Relaxed crystal structures

YCo4Ga (P-6m2), relaxed in r2SCAN:
{"group": "P-6m2", "cell": {"a": 5.03, "c": 3.894}, "sites": [["Y", "1a", 0, 0, 0], ["Co", "1c", "1/3", "2/3", 0], ["Ga", "1e", "2/3", "1/3", 0], ["Co", "3k", 0.4967, 0.5033, 0.5]]}

CeCo4Ga (P-6m2), relaxed in r2SCAN:
{"group": "P-6m2", "cell": {"a": 5.032, "c": 3.96}, "sites": [["Ce", "1a", 0, 0, 0], ["Co", "1c", "1/3", "2/3", 0], ["Ga", "1e", "2/3", "1/3", 0], ["Co", "3k", 0.4981, 0.5019, 0.5]]}

Zr2ReCo3 (P63/mmc), relaxed in r2SCAN:
{"group": "P6_3/mmc", "cell": {"a": 5.021, "c": 8.125}, "sites": [["Zr", "4f", "1/3", "2/3", 0.0611], ["Re", "2a", 0, 0, 0], ["Co", "6h", 0.8298, 0.6596, 0.25]]}

ThMgCo4 (P63mc), relaxed in r2SCAN:
{"group": "P6_3mc", "cell": {"a": 4.961, "c": 8.584}, "sites": [["Th", "2b", "1/3", "2/3", 0.062], ["Mg", "2b", "1/3", "2/3", 0.4257], ["Co", "2a", 0, 0, -0.0015], ["Co", "6c", 0.8344, 0.1656, 0.2515]]}
